Relaxed crystal structures

V2Mo2C3 (C2/m), relaxed in PBEsol:
{"group": "C2/m", "cell": {"a": 9.688, "b": 2.953, "c": 5.142, "beta": 99.13}, "sites": [["V", "4i", 0.3723, 0, 0.1111], ["Mo", "4i", 0.1282, 0, 0.3699], ["C", "2a", 0, 0, 0], ["C", "4i", 0.2495, 0, 0.7585]]}
